Relaxed structures: Fd-3m Y2Ti2O7(100) on Fm-3m SrO(100)

1 cell of Y2Ti2O7(100) on 4 of SrO(100), with [01-1] along [011]; the film is strained by +2.2% and +2.2% in the plane and −1.4% along its normal. The learned potential PET-MAD placed the film on the substrate, for up to three pairs of terminations. DFT then relaxed up to 6 Å on each side of the interface, with the rest of the substrate held and the rest of the film rigid, and the same atoms of each slab alone.

The interface (84 O, 28 Sr, 16 Ti and 16 Y atoms), relaxed in r2SCAN+rVV10:
144
Lattice="7.2816 0 0 0 7.2816 0 0 0 51.2" pbc="T T F"
Sr 0 0 6.556
Sr 3.64 0 6.556
O 1.819 1.816 6.627
O 5.46 1.816 6.627
Sr 0 3.641 6.556
Sr 3.64 3.641 6.556
O 1.819 5.457 6.627
O 5.46 5.457 6.627
O 3.639 0.001 9.107
O 7.28 0.001 9.107
Sr 1.821 1.822 9.106
Sr 5.462 1.822 9.106
O 3.639 3.642 9.107
O 7.28 3.642 9.107
Sr 1.821 5.463 9.106
Sr 5.462 5.463 9.106
Sr 0 0 11.688
Sr 3.641 0 11.688
O 1.82 1.82 11.688
O 5.461 1.82 11.688
Sr 0 3.641 11.688
Sr 3.641 3.641 11.688
O 1.82 5.461 11.688
O 5.461 5.461 11.688
O 0 0 14.262
O 3.641 0 14.262
Sr 1.82 1.82 14.262
Sr 5.461 1.82 14.262
O 0 3.641 14.262
O 3.641 3.641 14.262
Sr 1.82 5.461 14.262
Sr 5.461 5.461 14.262
Sr 0 0 16.837
Sr 3.641 0 16.837
O 1.82 1.82 16.837
O 5.461 1.82 16.837
Sr 0 3.641 16.837
Sr 3.641 3.641 16.837
O 1.82 5.461 16.837
O 5.461 5.461 16.837
Sr 1.822 1.85 19.354
Sr 5.46 1.852 19.381
O 0.006 3.668 19.435
O 3.635 3.669 19.433
Sr 1.821 5.442 19.428
Sr 5.461 5.443 19.448
O 3.632 7.25 19.4
O 0.01 7.251 19.397
O 1.823 1.841 21.77
O 5.461 1.835 21.813
Sr 0.024 0.144 21.915
Sr 3.622 0.14 21.923
Sr 0.029 3.515 22.129
Sr 3.61 3.515 22.14
O 5.463 5.441 22.097
O 1.816 5.402 22.241
Ti 1.821 5.651 24.243
O 3.357 6.732 24.191
O 0.299 6.771 24.191
Y 5.485 5.688 24.27
O 0.357 4.129 24.623
O 3.189 4.074 24.629
O 5.455 0.241 25.385
O 5.428 4.234 25.942
O 1.82 6.003 26.091
Y 0.006 0.287 26.374
Y 3.626 0.27 26.384
Ti 3.587 4.047 26.428
Ti 0.009 4.053 26.432
O 6.87 2.45 27.328
O 1.786 3.812 27.301
O 3.985 2.45 27.353
O 6.964 5.592 27.533
O 3.924 5.582 27.555
O 1.805 0.56 27.686
O 5.449 0.421 28.19
Y 1.8 5.832 28.596
Ti 5.468 2.162 28.733
Y 1.857 2.209 28.936
Ti 5.449 5.861 28.917
O 5.457 4.111 29.585
O 3.97 1.955 30.036
O 6.945 1.959 30.039
O 1.818 4.112 30.039
O 3.976 6.263 30.042
O 6.943 6.271 30.038
O 1.819 0.47 30.492
Ti 3.64 0.471 31.281
Ti 7.28 0.472 31.281
Y 3.637 4.112 31.282
Y 7.278 4.112 31.281
O 5.46 0.471 32.069
O 0.326 1.957 32.526
O 3.303 1.958 32.523
O 5.457 4.112 32.524
O 0.338 6.265 32.52
O 3.306 6.271 32.526
O 1.817 4.111 32.979
Ti 1.816 2.291 33.766
Y 5.458 2.292 33.767
Ti 1.819 5.933 33.766
Y 5.461 5.933 33.765
O 1.817 0.47 34.555
O 5.458 0.471 35.009
O 0.335 2.622 35.012
O 3.302 2.63 35.008
O 0.329 5.596 35.006
O 3.304 5.6 35.009
O 5.46 4.111 35.462
Y 3.637 0.471 36.251
Y 7.278 0.471 36.252
Ti 3.639 4.113 36.251
Ti 7.281 4.112 36.251
O 1.819 4.112 37.039
O 1.817 0.471 37.494
O 3.978 2.625 37.49
O 6.947 2.63 37.496
O 3.967 5.597 37.496
O 6.944 5.599 37.493
O 5.457 0.47 37.949
Ti 5.461 2.244 38.584
Y 1.82 2.311 38.696
Ti 5.455 5.804 38.843
Y 1.816 5.94 38.82
O 5.456 4.087 39.397
O 3.967 2.034 39.925
O 6.948 2.035 39.931
O 1.814 4.067 39.921
O 3.955 6.131 40.195
O 6.961 6.13 40.197
O 1.817 0.427 40.305
Ti 3.696 0.66 41.087
Ti 7.219 0.656 41.089
Y 0.002 4.004 41.268
Y 3.623 3.998 41.269
O 5.455 0.54 41.908
O 0.523 1.717 42.375
O 3.118 1.738 42.366
O 5.454 3.784 42.401
O 1.811 4.206 42.633
Y 5.448 2.184 43.752
Ti 1.812 2.686 43.756
O 0.218 2.638 44.634
O 3.398 2.632 44.643

The strained slab of Fd-3m Y2Ti2O7(100) alone (56 O, 16 Ti and 16 Y atoms), relaxed in r2SCAN+rVV10:
88
Lattice="7.2816 0 0 0 7.2816 0 0 0 35.84" pbc="T T F"
O 2.955 5.85 7.004
O 7.091 5.911 7.331
Y 5.009 5.644 7.987
Ti 1.479 5.818 8.028
O 1.46 0.087 9.145
O 0.781 4.214 9.067
O 5.231 0.066 9.303
O 3.108 5.341 9.424
O 5.4 4.214 9.866
Y 3.351 0.2 10.336
Y 7.022 0.428 10.496
Ti 7.229 4.117 10.578
Ti 3.668 4.266 10.736
O 6.909 2.486 11.522
O 1.809 4.093 11.539
O 3.924 2.474 11.573
O 6.938 5.69 11.631
O 1.693 0.455 11.797
O 3.925 5.709 11.817
O 5.482 0.452 12.391
Ti 5.398 2.187 12.929
Y 1.819 2.277 12.939
Y 1.728 5.942 12.992
Ti 5.46 5.909 13.098
O 5.457 4.115 13.774
O 3.969 1.959 14.225
O 6.944 1.963 14.228
O 1.817 4.116 14.229
O 3.975 6.267 14.232
O 6.942 6.275 14.228
O 1.818 0.474 14.681
Ti 3.639 0.475 15.47
Ti 7.279 0.476 15.47
Y 3.636 4.116 15.471
Y 7.277 4.115 15.471
O 5.459 0.475 16.258
O 0.325 1.96 16.716
O 3.302 1.962 16.713
O 5.456 4.115 16.713
O 0.337 6.269 16.71
O 3.305 6.275 16.715
O 1.816 4.115 17.168
Ti 1.815 2.294 17.956
Y 5.457 2.295 17.957
Ti 1.817 5.936 17.956
Y 5.46 5.936 17.954
O 1.816 0.474 18.745
O 5.457 0.475 19.199
O 0.334 2.626 19.202
O 3.301 2.634 19.198
O 0.328 5.6 19.195
O 3.303 5.604 19.198
O 5.459 4.115 19.651
Y 3.636 0.475 20.441
Y 7.277 0.475 20.441
Ti 3.638 4.117 20.44
Ti 7.28 4.116 20.441
O 1.818 4.116 21.228
O 1.816 0.475 21.683
O 3.977 2.628 21.68
O 6.946 2.634 21.686
O 3.966 5.601 21.686
O 6.943 5.603 21.683
O 5.456 0.474 22.138
Ti 5.46 2.248 22.773
Y 1.819 2.315 22.886
Ti 5.454 5.808 23.033
Y 1.815 5.943 23.01
O 5.455 4.09 23.587
O 3.966 2.038 24.114
O 6.947 2.038 24.121
O 1.813 4.071 24.11
O 3.954 6.135 24.384
O 6.96 6.134 24.386
O 1.816 0.431 24.494
Ti 3.695 0.664 25.276
Ti 7.218 0.66 25.279
Y 0.001 4.008 25.457
Y 3.622 4.001 25.458
O 5.454 0.543 26.098
O 0.522 1.72 26.565
O 3.117 1.741 26.556
O 5.453 3.788 26.591
O 1.81 4.21 26.823
Y 5.447 2.188 27.941
Ti 1.81 2.689 27.946
O 0.217 2.642 28.823
O 3.397 2.635 28.833

The interface (84 O, 28 Sr, 16 Ti and 16 Y atoms), relaxed in r2SCAN+rVV10:
144
Lattice="7.2816 0 0 0 7.2816 0 0 0 51.2" pbc="T T F"
Sr 0 0 6.565
Sr 3.64 0 6.565
O 1.819 1.816 6.636
O 5.46 1.816 6.636
Sr 0 3.641 6.565
Sr 3.64 3.641 6.565
O 1.819 5.457 6.636
O 5.46 5.457 6.636
O 3.639 0.001 9.116
O 7.28 0.001 9.116
Sr 1.821 1.822 9.115
Sr 5.462 1.822 9.115
O 3.639 3.642 9.116
O 7.28 3.642 9.116
Sr 1.821 5.463 9.115
Sr 5.462 5.463 9.115
Sr 0 0 11.697
Sr 3.641 0 11.697
O 1.82 1.82 11.697
O 5.461 1.82 11.697
Sr 0 3.641 11.697
Sr 3.641 3.641 11.697
O 1.82 5.461 11.697
O 5.461 5.461 11.697
O 0 0 14.271
O 3.641 0 14.271
Sr 1.82 1.82 14.271
Sr 5.461 1.82 14.271
O 0 3.641 14.271
O 3.641 3.641 14.271
Sr 1.82 5.461 14.271
Sr 5.461 5.461 14.271
Sr 0 0 16.845
Sr 3.641 0 16.845
O 1.82 1.82 16.845
O 5.461 1.82 16.845
Sr 0 3.641 16.845
Sr 3.641 3.641 16.845
O 1.82 5.461 16.845
O 5.461 5.461 16.845
Sr 5.441 5.45 19.346
O 3.654 0.006 19.408
O 7.269 0.041 19.446
O 3.639 3.644 19.415
Sr 1.841 5.459 19.365
Sr 1.856 1.826 19.495
Sr 5.426 1.837 19.454
O 0.001 3.607 19.46
O 5.469 5.461 21.734
O 1.804 5.501 21.804
Sr 7.255 7.105 21.932
Sr 0.01 3.826 21.959
Sr 3.665 7.142 21.987
O 2.156 1.779 22.053
O 5.055 1.842 22.189
Sr 3.625 3.821 22.153
O 7.201 1.832 23.198
Ti 5.531 1.885 24.042
Y 1.738 1.627 24.244
O 5.014 3.527 24.586
O 4.12 0.69 24.652
O 1.895 3.587 25.032
O 6.869 6.023 25.038
O 6.825 1.687 25.519
O 1.87 0.076 25.818
Y 7.236 4.072 26.036
Ti 7.216 7.251 26.325
Ti 3.653 0.145 26.43
Y 3.548 3.768 26.459
O 5.458 0 27.25
O 3.448 1.685 27.394
O 3.37 5.791 27.386
O 5.558 3.737 27.5
O 0.368 5.786 27.568
O 0.46 1.347 27.769
O 1.899 3.72 28.089
Y 5.675 1.875 28.725
Ti 1.831 1.911 28.816
Ti 1.882 5.539 28.834
Y 5.597 5.484 28.841
O 1.938 0.066 29.593
O 5.58 0.067 30.048
O 3.423 2.225 30.046
O 0.45 5.191 30.044
O 3.425 5.195 30.047
O 0.456 2.218 30.051
O 5.581 3.707 30.5
Y 0.118 0.067 31.29
Y 3.758 0.066 31.29
Ti 0.12 3.707 31.289
Ti 3.76 3.708 31.289
O 1.94 3.707 32.077
O 1.938 0.066 32.532
O 4.099 2.22 32.528
O 7.068 2.226 32.534
O 4.088 5.193 32.535
O 7.065 5.195 32.531
O 5.579 0.066 32.987
Y 1.941 1.887 33.773
Ti 5.58 1.887 33.775
Y 1.938 5.528 33.776
Ti 5.578 5.527 33.775
O 5.579 3.706 34.563
O 4.091 1.55 35.014
O 7.066 1.555 35.017
O 1.939 3.707 35.018
O 4.097 5.858 35.021
O 7.064 5.866 35.017
O 1.94 0.066 35.47
Ti 0.119 0.068 36.259
Ti 3.761 0.067 36.259
Y 0.117 3.707 36.26
Y 3.758 3.707 36.26
O 5.581 0.067 37.047
O 0.447 1.552 37.505
O 3.424 1.554 37.502
O 5.579 3.707 37.502
O 0.459 5.861 37.498
O 3.427 5.867 37.504
O 1.938 3.707 37.957
Ti 1.969 1.805 38.732
Y 5.579 1.828 38.704
Ti 2.071 5.474 38.724
Y 5.54 5.532 38.8
O 1.935 0.072 39.402
O 3.472 5.008 39.792
O 5.664 0.088 40.041
O 3.549 2.099 39.986
O 0.503 5.307 40.16
O 0.582 2.155 40.257
O 5.755 3.689 40.318
Ti 3.985 3.536 41.132
Y 0.388 0.087 41.171
Ti 0.303 3.825 41.189
Y 4.055 0.435 41.607
O 2.088 3.738 41.798
O 4.275 5.31 42.128
O 4.424 2.425 42.438
O 2.103 7.038 42.506
O 6.013 7.171 42.823
O 7.17 4.535 42.928
Y 2.442 5.17 43.401
Ti 5.567 5.521 43.395
O 4.304 5.399 44.649

The strained slab of Fd-3m Y2Ti2O7(100) alone (56 O, 16 Ti and 16 Y atoms), relaxed in r2SCAN+rVV10:
88
Lattice="7.2816 0 0 0 7.2816 0 0 0 35.84" pbc="T T F"
O 6.845 1.79 7.052
Y 1.405 1.553 8.282
Ti 5.576 1.912 8.303
O 4.001 0.912 8.78
O 5.137 3.565 8.876
O 1.757 3.409 9.208
O 6.754 6.093 9.25
O 6.859 1.693 9.573
O 1.782 0.139 9.9
Y 7.092 4.097 10.09
Ti 3.57 0.203 10.508
Y 3.477 3.739 10.531
Ti 7.171 7.198 10.571
O 5.395 0.057 11.384
O 3.275 5.815 11.439
O 3.369 1.681 11.545
O 5.483 3.749 11.658
O 0.32 5.759 11.713
O 0.397 1.403 11.897
O 1.94 3.734 12.305
Y 5.619 1.912 12.897
Ti 1.806 1.859 12.973
Ti 1.912 5.475 12.963
Y 5.588 5.484 12.999
O 1.93 0.085 13.74
O 5.572 0.086 14.194
O 0.449 2.237 14.197
O 3.416 2.245 14.193
O 0.442 5.211 14.19
O 3.417 5.215 14.193
O 5.573 3.726 14.646
Y 0.11 0.086 15.437
Y 3.751 0.086 15.436
Ti 0.113 3.727 15.436
Ti 3.752 3.728 15.435
O 1.933 3.727 16.224
O 1.93 0.086 16.679
O 4.092 2.239 16.675
O 7.061 2.245 16.681
O 4.081 5.212 16.681
O 7.057 5.214 16.678
O 5.571 0.085 17.134
Y 1.934 1.907 17.92
Ti 5.573 1.907 17.921
Y 1.931 5.547 17.922
Ti 5.571 5.546 17.921
O 5.571 3.726 18.71
O 4.083 1.57 19.16
O 7.058 1.574 19.163
O 1.931 3.727 19.164
O 4.09 5.878 19.167
O 7.056 5.886 19.163
O 1.932 0.085 19.617
Ti 0.112 0.087 20.405
Ti 3.753 0.086 20.406
Y 0.11 3.727 20.406
Y 3.751 3.727 20.407
O 5.573 0.086 21.194
O 3.416 1.573 21.648
O 5.571 3.726 21.649
O 0.451 5.88 21.645
O 0.44 1.571 21.651
O 3.42 5.886 21.651
O 1.93 3.726 22.104
Ti 1.962 1.824 22.879
Y 5.571 1.847 22.85
Ti 2.063 5.493 22.871
Y 5.532 5.552 22.946
O 1.928 0.092 23.549
O 3.464 5.027 23.939
O 3.541 2.118 24.132
O 5.656 0.107 24.187
O 0.495 5.326 24.307
O 0.575 2.175 24.404
O 5.747 3.708 24.464
Y 0.381 0.107 25.317
Ti 3.977 3.555 25.279
Ti 0.296 3.845 25.335
Y 4.048 0.454 25.754
O 2.081 3.758 25.945
O 4.267 5.329 26.274
O 4.416 2.444 26.584
O 2.095 7.058 26.652
O 6.005 7.191 26.969
O 7.163 4.554 27.075
Y 2.434 5.19 27.548
Ti 5.56 5.54 27.542
O 4.296 5.418 28.795
